Relaxed structures from a DFT study of an N vacancy near the interface of Si3N4 on the polar faces of Al0.25Ga0.75N

They can include metastable forms and reference structures, such as a clean host or a free molecule. Learned potentials proposed many of the starting structures, and made any amorphous part.

A periodic cell (Al20Ga55H21N145Si50, charge +2, net moment 1 μB), relaxed in r2SCAN:
291
Lattice="11.4786 0 0 -0.4415 11.4701 0 -0.3003 -0.2072 23.7841" pbc="T T T"
H 7.319 10.296 0.028
N 10.173 1.194 0.429
N 0.035 6.635 0.551
N 9.164 4.417 0.683
N 6.984 1.986 0.789
N 3.817 2.716 0.847
N 0.723 3.527 0.834
N 6.077 5.031 0.778
N 10.566 9.685 0.831
N 4.287 11.089 0.788
N 8.296 7.376 0.927
N 5.236 8.045 0.923
N 2.116 8.908 0.857
N 3.088 5.8 0.969
N 7.474 10.426 1.018
N 1.62 0.434 1.107
Al 0.384 1.687 1.098
Ga 8.728 2.515 1.241
Ga 10.13 7.858 1.341
Al 9.253 10.97 1.319
Ga 6.538 0.278 1.42
Ga 5.685 3.196 1.408
Ga 10.931 4.887 1.409
Ga 1.782 7.051 1.388
Ga 3.385 0.911 1.476
Ga 2.567 4.094 1.471
Ga 7.822 5.579 1.454
Al 4.754 6.271 1.465
Ga 3.899 9.333 1.507
Al 0.826 10.167 1.461
Ga 6.981 8.635 1.555
N 8.83 2.508 3.246
N 9.273 10.974 3.235
N 10.968 4.826 3.32
N 10.104 7.836 3.3
N 6.533 0.206 3.369
N 3.492 0.952 3.412
N 5.666 3.313 3.366
N 2.543 4.016 3.415
N 7.823 5.545 3.375
N 4.816 6.32 3.385
N 1.732 7.105 3.383
N 3.899 9.317 3.432
N 0.864 10.062 3.358
N 6.956 8.623 3.462
Ga 10.202 1.284 3.941
Ga 7.015 2.005 3.939
Al 3.031 5.813 3.936
Ga 1.727 0.393 3.968
Ga 3.91 2.753 4.014
Ga 0.775 3.475 4
Ga 9.198 4.287 3.961
Al 6.086 5.053 3.987
Ga -0.031 6.601 4.009
Ga 8.331 7.34 3.989
Al 5.221 8.073 4.027
Al 2.15 8.835 4.024
Ga 10.542 9.639 3.953
Ga 7.472 10.449 3.978
Ga 4.363 11.129 4.055
N 1.696 0.453 5.914
N 10.117 1.227 5.894
N 6.997 1.952 5.906
N 3.9 2.744 5.948
N 0.774 3.53 5.943
N 9.253 4.295 5.907
N 6.107 5.036 5.87
N 2.997 5.83 5.86
N 8.337 7.353 5.921
N 5.194 8.122 5.904
N 2.168 8.841 5.918
N 10.538 9.643 5.895
N 7.431 10.454 5.925
N -0.03 6.549 5.955
N 4.375 11.122 5.999
Al 6.556 0.208 6.544
Ga 8.769 2.494 6.518
Ga 5.679 3.254 6.548
Ga 2.575 4.043 6.543
Al 10.977 4.797 6.538
Ga 7.873 5.552 6.509
Ga 4.774 6.312 6.529
Al 1.722 7.082 6.511
Ga 10.111 7.863 6.546
Ga 6.98 8.639 6.513
Al 3.898 9.356 6.542
Ga 9.218 10.914 6.549
Ga 3.467 0.959 6.585
Ga 0.388 1.729 6.595
Ga 0.831 10.125 6.573
N 6.539 0.208 8.445
N 10.992 4.781 8.432
N 7.826 5.545 8.444
N 1.728 7.083 8.4
N 3.923 9.32 8.429
N 3.423 0.991 8.542
N 8.762 2.493 8.46
N 5.633 3.274 8.506
N 2.611 3.995 8.504
N 4.825 6.306 8.491
N 10.107 7.902 8.485
N 6.945 8.619 8.456
N 0.848 10.183 8.537
N 9.215 10.91 8.499
N 0.421 1.69 8.553
Ga 9.197 4.303 9.038
Ga -0.041 6.595 9.041
Ga 8.314 7.353 9.024
Al 5.223 8.082 9.04
Ga 10.087 1.227 9.127
Ga 6.986 1.988 9.099
Al 3.902 2.745 9.113
Ga 0.838 3.51 9.146
Al 6.108 5.025 9.06
Ga 3.021 5.804 9.104
Ga 2.155 8.847 9.126
Ga 7.432 10.4 9.09
Ga 4.313 11.123 9.078
Al 1.72 0.442 9.19
Ga 10.557 9.685 9.199
N 8.339 7.375 10.933
N 5.206 8.076 10.929
N 3.904 2.75 11.022
N 9.19 4.305 10.961
N 6.126 4.995 10.96
N -0.021 6.634 10.964
N 4.262 11.038 11.019
N 1.685 0.445 11.115
N 10.068 1.289 11.07
N 7.038 1.972 11.074
N 2.964 5.824 11.068
N 2.175 8.792 11.094
N 7.432 10.402 11.052
N 0.817 3.489 11.153
N 10.555 9.746 11.216
Ga 10.957 4.862 11.537
Ga 6.467 0.155 11.592
Al 8.784 2.572 11.59
Ga 5.677 3.222 11.626
Ga 7.862 5.616 11.588
Ga 4.787 6.267 11.562
Ga 10.091 7.895 11.609
Ga 6.98 8.591 11.568
Al 3.923 9.258 11.614
Ga 3.475 0.946 11.726
Al 0.348 1.698 11.672
Al 1.662 7.061 11.687
Ga 2.606 4.032 11.752
Ga 9.13 11.016 11.764
Ga 0.935 10.104 11.872
H 3.719 1.122 13.302
H 0.225 1.537 13.254
N 6.103 0.001 13.427
N 8.923 2.946 13.397
N 10.767 5.202 13.462
N 8.048 5.771 13.511
N 4.981 6.11 13.475
N 9.98 7.815 13.504
N 6.964 8.283 13.458
N 1.396 7.116 13.57
N 4.044 8.688 13.568
N 2.988 4.247 13.711
N 9.027 -0.009 13.809
N 5.586 3.139 13.76
N 1.553 9.807 13.822
H 6.571 3.375 13.944
H -0.047 4.534 13.878
Si 9.123 4.566 13.948
Si 8.381 7.417 14.017
H 4.244 9.624 13.959
Si -0.233 6.837 14.128
Si 5.475 7.633 14.058
H 0.442 2.678 14.304
Si 4.625 4.654 14.26
Si 2.373 8.333 14.332
Si 5.637 1.333 14.448
H 9.33 10.968 14.36
Si 6.967 11.169 14.489
Si 8.841 1.715 14.569
N 0.531 3.418 15.018
Si 0.885 10.6 15.11
N 7.268 1.373 15.158
Si 2.12 3.956 15.187
N 1.525 0.809 15.363
N 10.662 10.658 15.532
N 9.176 4.327 15.619
N 3.318 2.798 15.731
N 8.449 7.863 15.722
N 4.653 0.506 15.763
N 10.094 1.848 15.771
N 5.674 7.659 15.767
N 6.575 10.179 15.799
N -0.399 6.802 15.88
Si 10.59 3.472 16.046
N 4.73 4.85 15.979
N 2.796 8.048 16.023
Si -0.107 0.816 16.131
Si 3.018 1.185 16.119
H 9.014 5.126 16.218
N 1.943 5.296 16.276
Si 7.022 8.591 16.309
Si 9.788 7.596 16.76
Si 4.362 7.951 16.762
N 1.272 10.034 16.752
Si 5.262 10.883 16.784
H 6.427 2.078 16.942
Si 4.557 3.372 16.871
Si 0.473 5.778 17.029
Si 3.445 5.424 17.079
Si -0.379 10.207 17.154
N 4.226 9.602 17.383
N 11.065 4.226 17.48
Si 2.493 9.18 17.462
N 5.693 2.374 17.593
H 6.794 6.058 17.708
N 2.588 1.381 17.771
N 10.284 8.929 17.798
N -0.144 0.331 17.858
N 6.837 0.134 18.039
N 9.384 6.447 17.956
N 4.056 6.724 17.972
N 7.064 8.774 18.021
H 1.949 0.674 18.114
N 3.481 4.013 18.053
H 8.727 2.159 18.494
N 0.586 6.767 18.46
Si 7.912 6.008 18.663
Si 7.354 10.369 18.741
Si 2.658 2.741 18.805
Si 10.043 3.903 18.917
Si 5.906 1.282 19.031
N 9.625 2.221 18.967
N 8.339 4.443 19.211
Si 10.547 6.528 19.244
N 2.096 8.864 19.196
Si 10.341 0.698 19.258
N 8.962 10.686 19.353
Si 10.093 9.311 19.5
Si 6.484 8.138 19.587
Si 4.263 6.3 19.7
N 4.964 -0.05 19.823
N 1.289 3.044 19.834
Si 1.589 7.288 19.806
N 10.914 4.991 19.945
N 3.8 2.313 19.985
N 5.403 4.915 20.029
N 2.548 5.874 20.131
N 7.481 6.876 20.119
N 4.876 7.941 20.146
N 6.385 2.491 20.245
N 9.882 7.79 20.185
N 6.62 9.769 20.18
Si 7.093 4.061 20.306
N 2.121 0.339 20.355
Si 1.699 10.081 20.433
Si 1.113 4.677 20.469
N -0.045 9.905 20.454
Si 4.878 3.381 20.626
Si 3.753 0.751 20.658
Si 4.763 9.75 20.669
Si 1.102 1.608 20.903
N 10.961 0.954 20.979
H -0.408 10.716 20.969
Si 8.677 7.399 21.337
N 0.692 7.389 21.427
H 0.15 8.253 21.384
N 3.114 9.898 21.536
Si 7.236 10.114 21.776
N 8.328 0.316 21.985
N 7.325 4.341 22.046
N 0.77 4.852 22.188
N 9.533 6.052 22.229
N 8.192 8.776 22.189
H 7.522 0.864 22.311
N 4.038 0.951 22.341
Si 9.765 1.282 22.315
N 4.483 3.658 22.281
N 5.51 10.163 22.273
N 1.619 2.283 22.419
N 10.083 3.059 22.365
H 5.439 6.154 22.409
Si -0.176 6.263 22.509
Si 8.934 4.431 22.692
Si 5.742 4.765 22.809
Si 4.029 10.838 22.818
Si 3.405 2.422 22.909
Si 0.339 3.38 22.876
H 1.883 8.681 23.619
H 10.222 9.449 23.59
H 7.936 7.326 23.7
H 4.968 7.894 23.685

A periodic cell (Al20Ga55H21N145Si50, charge +3), relaxed in r2SCAN:
291
Lattice="11.4786 0 0 -0.4415 11.4701 0 -0.3003 -0.2072 23.7841" pbc="T T T"
N 10.271 1.169 0.279
N 0.053 6.647 0.531
Al 0.623 1.664 0.562
N 9.182 4.424 0.661
N 7.026 1.995 0.789
N 0.717 3.563 0.795
N 6.098 5.04 0.756
N 2.151 8.932 0.839
N 10.63 9.693 0.807
N 4.313 11.089 0.779
N 3.832 2.716 0.858
N 3.12 5.82 0.944
N 8.328 7.378 0.903
N 5.273 8.057 0.893
N 7.54 10.436 0.984
Ga 8.793 2.518 1.153
Al 9.326 10.995 1.238
Ga 1.804 7.062 1.346
Ga 10.158 7.866 1.305
Ga 6.589 0.27 1.364
N 1.619 0.489 1.439
Ga 5.73 3.216 1.386
Ga 2.562 4.119 1.402
Ga 10.945 4.901 1.374
Ga 7.844 5.584 1.43
Al 4.789 6.283 1.431
Ga 3.466 0.913 1.508
Ga 7.021 8.645 1.511
Ga 3.939 9.33 1.493
Al 0.861 10.151 1.495
N 8.87 2.524 3.196
N 9.32 10.95 3.183
N 6.605 0.196 3.33
N 5.692 3.326 3.343
N 10.977 4.871 3.297
N 10.12 7.857 3.272
N 3.627 0.942 3.425
N 2.615 4.035 3.365
N 7.86 5.54 3.354
N 4.869 6.327 3.354
N 1.77 7.074 3.356
N 6.989 8.605 3.423
N 3.943 9.307 3.419
N 0.914 9.96 3.37
Ga 1.962 0.201 3.932
Ga 6.995 2.011 3.915
Al 3.113 5.842 3.912
Ga 9.817 1.146 4.04
Ga 3.955 2.758 4.02
Ga 9.222 4.296 3.964
Al 6.127 5.06 3.975
Ga -0.016 6.673 3.998
Ga 8.36 7.333 3.976
Al 5.265 8.066 4.013
Al 2.215 8.774 4.028
Ga 10.577 9.629 3.963
Ga 7.477 10.392 3.961
Ga 0.914 3.906 4.097
Ga 4.467 11.099 4.059
N 1.719 0.456 5.826
N 3.026 5.828 5.831
N 10.123 1.224 5.885
N 7.023 1.951 5.876
N 3.926 2.751 5.935
N 0.798 3.552 5.927
N 9.276 4.297 5.895
N 6.134 5.037 5.85
N -0.005 6.553 5.933
N 8.364 7.355 5.902
N 5.226 8.121 5.883
N 2.204 8.834 5.908
N 10.562 9.644 5.887
N 7.463 10.452 5.901
N 4.413 11.116 5.988
Ga 8.77 2.52 6.547
Ga 7.889 5.562 6.514
Ga 4.807 6.315 6.532
Al 1.752 7.079 6.516
Ga 7.005 8.633 6.521
Al 3.934 9.35 6.547
Al 6.588 0.208 6.551
Ga 3.505 0.961 6.575
Ga 0.421 1.726 6.552
Ga 5.708 3.26 6.552
Ga 2.633 4.055 6.575
Al 10.979 4.818 6.562
Ga 10.131 7.863 6.558
Ga 0.858 10.115 6.568
Ga 9.237 10.882 6.584
N 6.562 0.212 8.435
N 11.009 4.784 8.427
N 7.845 5.548 8.433
N 1.745 7.084 8.387
N 6.966 8.623 8.448
N 3.945 9.321 8.418
N 3.439 0.992 8.512
N 0.439 1.693 8.495
N 8.778 2.496 8.458
N 5.653 3.275 8.49
N 2.63 3.999 8.498
N 4.845 6.307 8.475
N 10.126 7.905 8.479
N 0.867 10.188 8.512
N 9.232 10.91 8.502
Ga 8.332 7.355 9.037
Al 5.242 8.082 9.049
Ga 10.108 1.23 9.129
Ga 6.997 1.989 9.12
Al 3.921 2.747 9.125
Ga 9.213 4.31 9.055
Al 6.124 5.025 9.07
Ga 3.041 5.813 9.12
Ga -0.019 6.599 9.055
Ga 2.177 8.848 9.13
Ga 7.443 10.402 9.112
Ga 4.332 11.123 9.083
Al 1.737 0.446 9.179
Ga 0.857 3.509 9.157
Ga 10.58 9.687 9.218
N 8.35 7.376 10.932
N 5.218 8.078 10.923
N 3.914 2.755 11.01
N 9.202 4.306 10.96
N 6.136 4.991 10.951
N 2.974 5.832 11.049
N -0.01 6.634 10.961
N 4.27 11.044 11.008
N 1.693 0.448 11.085
N 10.08 1.29 11.056
N 7.048 1.974 11.072
N 0.825 3.483 11.134
N 2.187 8.798 11.081
N 7.437 10.406 11.056
N 10.567 9.75 11.213
Ga 10.973 4.859 11.548
Ga 6.469 0.162 11.609
Al 8.794 2.573 11.594
Ga 7.865 5.615 11.599
Ga 4.793 6.263 11.575
Ga 10.104 7.895 11.619
Ga 6.987 8.59 11.58
Al 3.936 9.26 11.622
Ga 3.479 0.96 11.727
Al 0.362 1.695 11.671
Ga 5.678 3.223 11.658
Al 1.676 7.063 11.692
Ga 2.613 4.047 11.8
Ga 9.135 11.021 11.783
Ga 0.953 10.11 11.881
H 0.232 1.486 13.243
H 3.684 1.112 13.298
N 6.081 0.008 13.432
N 8.935 2.942 13.392
N 10.787 5.195 13.462
N 8.068 5.767 13.504
N 5.005 6.099 13.464
N 9.986 7.816 13.503
N 6.97 8.278 13.458
N 1.388 7.148 13.554
N 4.052 8.686 13.559
N 5.57 3.137 13.741
N 2.946 4.269 13.668
N 9.012 -0.009 13.802
N 1.576 9.831 13.806
H -0.024 4.53 13.89
Si 9.139 4.561 13.946
H 6.541 3.391 13.965
Si 8.386 7.412 14.011
Si 5.479 7.611 14.05
H 4.256 9.62 13.956
Si -0.22 6.837 14.122
Si 4.547 4.651 14.228
H 0.433 2.648 14.301
Si 2.376 8.34 14.318
H 9.313 10.969 14.359
Si 5.603 1.343 14.466
Si 6.948 11.176 14.492
Si 8.826 1.719 14.571
N 0.539 3.384 15.01
Si 2.159 3.894 15.128
Si 0.89 10.606 15.094
N 7.253 1.378 15.16
N 1.517 0.807 15.375
N 10.66 10.645 15.504
N 9.188 4.314 15.613
N 3.354 2.739 15.726
N 8.445 7.851 15.714
N 4.642 0.468 15.78
N 10.081 1.833 15.768
N 5.669 7.646 15.76
N 6.572 10.172 15.796
N -0.4 6.784 15.871
Si 10.603 3.452 16.032
N 4.694 4.834 15.963
N 2.791 8.045 16.009
Si -0.112 0.804 16.111
Si 3.006 1.178 16.153
H 9.023 5.109 16.217
N 1.933 5.25 16.253
Si 7.015 8.579 16.292
Si 9.785 7.576 16.74
N 1.265 10.024 16.738
Si 4.353 7.927 16.752
Si 5.243 10.859 16.774
H 6.398 2.067 16.945
Si 4.518 3.346 16.856
Si 0.482 5.749 17.003
Si 3.422 5.392 17.061
Si -0.389 10.189 17.122
Si 2.49 9.17 17.439
N 4.225 9.574 17.396
N 11.06 4.203 17.478
N 5.676 2.371 17.606
H 6.767 6.051 17.709
N -0.17 0.307 17.837
N 2.564 1.349 17.809
N 10.282 8.91 17.776
N 9.369 6.431 17.94
N 6.817 0.116 18.035
N 4.029 6.701 17.96
N 7.05 8.75 18.008
N 3.466 4.004 18.079
H 1.969 0.622 18.181
H 8.73 2.155 18.375
N 0.578 6.744 18.446
Si 7.897 6.005 18.65
Si 7.331 10.346 18.717
Si 2.639 2.729 18.808
N 9.582 2.206 18.933
Si 10.02 3.891 18.893
Si 5.898 1.27 19.013
Si 10.295 0.677 19.198
N 8.319 4.439 19.204
Si 10.535 6.512 19.217
N 2.079 8.86 19.185
N 8.934 10.659 19.324
Si 10.076 9.296 19.465
Si 6.457 8.121 19.564
Si 4.235 6.284 19.673
N 4.938 -0.054 19.83
Si 1.578 7.282 19.778
N 1.284 3.024 19.898
N 10.894 4.976 19.934
N 3.749 2.312 20.03
N 5.386 4.91 20.048
N 2.527 5.866 20.129
N 7.465 6.874 20.114
N 4.851 7.922 20.137
N 9.875 7.777 20.163
N 6.585 9.753 20.159
N 6.361 2.479 20.254
Si 7.067 4.057 20.283
N 2.083 0.321 20.39
Si 1.102 4.682 20.434
N -0.073 9.891 20.441
Si 1.669 10.061 20.424
Si 4.859 3.371 20.612
Si 4.738 9.729 20.643
Si 3.718 0.741 20.652
N 10.895 0.939 20.924
Si 1.03 1.571 20.898
H -0.448 10.702 20.942
Si 8.664 7.414 21.309
N 0.684 7.401 21.414
H 0.13 8.258 21.357
N 3.089 9.878 21.537
Si 7.207 10.113 21.739
N 8.264 0.331 21.916
H 7.432 0.918 22.034
N 7.303 4.355 22.032
Si 9.706 1.284 22.221
N 0.779 4.865 22.16
N 9.526 6.07 22.224
N 8.188 8.795 22.176
N 10.026 3.083 22.31
N 4.478 3.648 22.288
N 5.492 10.141 22.262
N 3.995 0.925 22.353
H 5.395 6.171 22.405
N 1.404 2.127 22.545
Si -0.177 6.279 22.473
Si 8.912 4.457 22.654
Si 0.248 3.436 22.824
Si 5.735 4.787 22.777
Si 4.016 10.806 22.796
Si 3.464 2.407 22.929
H 1.916 8.705 23.599
H 10.314 9.447 23.565
H 7.971 7.32 23.674
H 4.996 7.915 23.656
H 7.132 10.073 23.775

A periodic cell (Al20Ga55H21N145Si50, net moment 1 μB), relaxed in r2SCAN:
291
Lattice="11.4786 0 0 -0.4415 11.4701 0 -0.3003 -0.2072 23.7841" pbc="T T T"
H 7.247 10.316 0.006
N 10.135 1.174 0.37
N 0.035 6.63 0.547
N 9.166 4.414 0.672
N 6.962 1.985 0.764
N 3.813 2.725 0.832
N 0.714 3.501 0.849
N 6.079 5.035 0.766
N 10.569 9.686 0.827
N 4.271 11.092 0.776
N 8.299 7.381 0.917
N 5.227 8.05 0.91
N 2.1 8.932 0.867
N 3.083 5.811 0.951
N 7.448 10.425 0.99
N 1.576 0.483 1.125
Ga 8.71 2.507 1.221
Al 0.251 1.678 1.305
Ga 10.139 7.859 1.336
Al 9.234 10.96 1.292
Ga 6.523 0.284 1.417
Ga 5.676 3.198 1.398
Ga 10.94 4.869 1.416
Ga 7.829 5.58 1.442
Ga 1.78 7.064 1.383
Ga 3.353 0.926 1.468
Ga 2.558 4.098 1.462
Al 4.751 6.274 1.451
Ga 6.977 8.637 1.542
Ga 3.891 9.342 1.504
Al 0.817 10.211 1.482
N 8.773 2.53 3.227
N 9.234 10.916 3.211
N 11.005 4.789 3.327
N 10.124 7.829 3.294
N 6.541 0.207 3.363
N 3.544 0.965 3.397
N 5.676 3.33 3.353
N 2.595 4.059 3.404
N 7.839 5.554 3.363
N 4.83 6.333 3.371
N 1.741 7.127 3.379
N 6.954 8.616 3.449
N 3.903 9.324 3.428
N 0.871 10.122 3.376
Ga 10.209 1.286 3.766
Ga 7.008 2.013 3.93
Ga 9.217 4.282 3.944
Al 3.047 5.836 3.928
Ga 10.554 9.651 3.939
Ga 1.727 0.53 3.962
Ga 3.928 2.768 3.998
Ga 0.866 3.393 4.005
Al 6.101 5.064 3.971
Ga -0.016 6.58 3.997
Ga 8.344 7.347 3.973
Al 5.225 8.081 4.016
Al 2.144 8.871 4.017
Ga 7.472 10.442 3.965
Ga 4.371 11.139 4.045
N 10.143 1.238 5.801
N 1.723 0.456 5.933
N 7.006 1.957 5.898
N 3.916 2.755 5.938
N 9.267 4.303 5.893
N 6.121 5.046 5.856
N 3.013 5.845 5.853
N -0.017 6.557 5.946
N 8.349 7.362 5.909
N 5.206 8.132 5.895
N 2.18 8.85 5.912
N 10.551 9.649 5.885
N 7.44 10.461 5.916
N 0.797 3.547 5.955
N 4.389 11.129 5.993
Al 6.567 0.215 6.533
Ga 8.798 2.488 6.474
Ga 5.693 3.262 6.536
Ga 2.592 4.054 6.537
Al 10.995 4.803 6.523
Ga 7.889 5.557 6.493
Ga 4.789 6.322 6.519
Al 1.734 7.093 6.498
Ga 10.125 7.874 6.532
Ga 6.994 8.648 6.502
Al 3.909 9.366 6.532
Ga 9.236 10.94 6.506
Ga 3.482 0.969 6.58
Ga 0.399 1.735 6.562
Ga 0.845 10.14 6.558
N 6.551 0.216 8.435
N 8.778 2.496 8.429
N 11.003 4.792 8.42
N 7.84 5.553 8.429
N 1.738 7.094 8.387
N 6.959 8.627 8.446
N 3.935 9.329 8.42
N 3.441 1.003 8.538
N 0.43 1.698 8.535
N 5.648 3.284 8.493
N 2.628 4.007 8.495
N 4.841 6.316 8.478
N 10.118 7.911 8.473
N 0.86 10.19 8.53
N 9.229 10.923 8.47
Ga 9.211 4.306 9.02
Ga -0.029 6.603 9.029
Ga 8.327 7.359 9.013
Al 5.236 8.091 9.031
Ga 10.1 1.235 9.108
Ga 7.002 1.998 9.084
Al 3.916 2.758 9.111
Ga 0.854 3.517 9.132
Al 6.121 5.033 9.05
Ga 3.034 5.816 9.096
Ga 2.166 8.856 9.118
Ga 7.448 10.41 9.074
Ga 4.326 11.133 9.07
Al 1.732 0.453 9.172
Ga 10.568 9.697 9.183
N 9.202 4.309 10.945
N 6.138 5.002 10.943
N 8.352 7.381 10.922
N 5.22 8.086 10.918
N 3.915 2.766 11.009
N 2.974 5.842 11.042
N -0.01 6.642 10.951
N 7.443 10.41 11.039
N 4.273 11.048 11.009
N 1.7 0.455 11.101
N 10.078 1.295 11.053
N 7.051 1.98 11.058
N 0.827 3.495 11.133
N 2.188 8.805 11.084
N 10.566 9.756 11.206
Ga 10.973 4.865 11.524
Ga 6.477 0.166 11.586
Al 8.795 2.577 11.577
Ga 5.684 3.23 11.632
Ga 7.871 5.619 11.578
Ga 4.793 6.271 11.557
Ga 10.106 7.902 11.601
Ga 6.992 8.596 11.561
Al 3.937 9.266 11.609
Ga 3.49 0.969 11.713
Al 0.361 1.707 11.654
Al 1.676 7.069 11.679
Ga 2.611 4.057 11.784
Ga 9.139 11.025 11.756
Ga 0.951 10.117 11.867
H 0.231 1.51 13.232
H 3.755 1.133 13.296
N 6.096 0.001 13.417
N 8.941 2.944 13.384
N 6.979 8.282 13.449
N 10.793 5.199 13.452
N 8.076 5.77 13.495
N 5.01 6.107 13.455
N 1.394 7.149 13.55
N 9.993 7.818 13.495
N 4.058 8.691 13.557
N 5.577 3.143 13.726
N 2.951 4.276 13.659
N 9.019 -0.004 13.802
N 1.577 9.83 13.813
H -0.017 4.533 13.871
Si 9.147 4.564 13.933
H 6.548 3.392 13.951
Si 8.395 7.415 14.004
Si 5.488 7.617 14.042
H 4.262 9.625 13.952
Si -0.215 6.839 14.116
Si 4.554 4.655 14.212
H 0.44 2.649 14.293
Si 2.382 8.342 14.315
Si 5.594 1.338 14.437
H 9.319 10.972 14.353
Si 6.954 11.182 14.485
Si 8.832 1.72 14.563
N 0.547 3.386 15.004
N 7.253 1.383 15.141
Si 2.168 3.898 15.119
Si 0.894 10.601 15.105
N 1.521 0.804 15.372
N 10.666 10.644 15.523
N 9.197 4.318 15.601
N 3.365 2.738 15.708
N 8.459 7.855 15.712
N 4.65 0.46 15.767
N 10.089 1.834 15.765
N 5.682 7.653 15.755
N 6.583 10.176 15.789
N 4.704 4.836 15.946
N -0.389 6.788 15.869
Si 10.611 3.455 16.027
N 2.801 8.043 16.006
Si -0.106 0.805 16.126
Si 3.017 1.177 16.141
H 9.036 5.111 16.207
N 1.943 5.252 16.246
Si 7.029 8.586 16.294
Si 9.798 7.58 16.747
Si 4.364 7.927 16.748
N 1.277 10.021 16.748
Si 4.532 3.345 16.839
Si 5.259 10.862 16.775
H 6.413 2.062 16.925
Si 0.492 5.749 17.006
Si 3.436 5.394 17.052
Si -0.375 10.195 17.144
N 4.236 9.574 17.387
N 11.065 4.207 17.47
Si 2.5 9.162 17.451
N 5.689 2.366 17.583
H 6.799 6.045 17.694
N 2.583 1.353 17.789
N 10.293 8.912 17.788
N -0.155 0.312 17.851
N 9.388 6.431 17.942
N 6.839 0.119 18.032
N 4.044 6.701 17.954
N 7.071 8.761 18.007
N 3.485 4.005 18.055
H 2.023 0.617 18.192
N 0.596 6.742 18.445
H 8.736 2.141 18.464
Si 7.917 5.993 18.65
Si 7.355 10.355 18.732
Si 2.657 2.735 18.791
Si 10.048 3.885 18.905
Si 5.906 1.276 19.011
N 9.623 2.204 18.96
N 8.341 4.429 19.198
Si 10.556 6.509 19.226
N 2.094 8.847 19.189
Si 10.342 0.682 19.254
N 8.963 10.665 19.345
Si 10.097 9.294 19.489
Si 6.482 8.121 19.571
Si 4.258 6.276 19.677
N 4.961 -0.059 19.812
N 1.282 3.029 19.823
Si 1.593 7.266 19.796
N 10.914 4.975 19.936
N 3.789 2.308 19.986
N 5.41 4.904 20.021
N 2.55 5.857 20.135
N 7.486 6.864 20.104
N 4.875 7.92 20.128
N 6.382 2.479 20.235
N 9.889 7.77 20.169
N 6.614 9.75 20.167
Si 7.093 4.048 20.294
N 2.122 0.319 20.361
N -0.045 9.887 20.449
Si 1.7 10.063 20.43
Si 1.109 4.653 20.474
Si 3.754 0.745 20.649
Si 4.877 3.372 20.614
Si 4.761 9.735 20.656
Si 1.103 1.597 20.898
N 10.961 0.938 20.97
H -0.407 10.705 20.956
Si 8.683 7.384 21.322
N 0.693 7.366 21.42
H 0.147 8.227 21.375
N 3.116 9.879 21.53
Si 7.237 10.102 21.759
N 8.315 0.302 21.934
N 7.331 4.328 22.034
H 7.504 0.857 22.231
N 0.759 4.821 22.194
N 9.535 6.04 22.219
N 8.195 8.763 22.169
N 4.045 0.943 22.331
Si 9.757 1.261 22.313
N 4.489 3.651 22.27
N 5.508 10.147 22.261
N 1.634 2.278 22.402
N 10.082 3.042 22.355
H 5.45 6.146 22.392
Si -0.173 6.241 22.508
Si 8.943 4.415 22.682
Si 5.747 4.757 22.796
Si 4.028 10.83 22.81
Si 3.402 2.416 22.896
Si 0.338 3.339 22.897
H 1.86 8.713 23.628
H 10.257 9.454 23.586
H 7.946 7.334 23.69
H 4.956 7.905 23.673
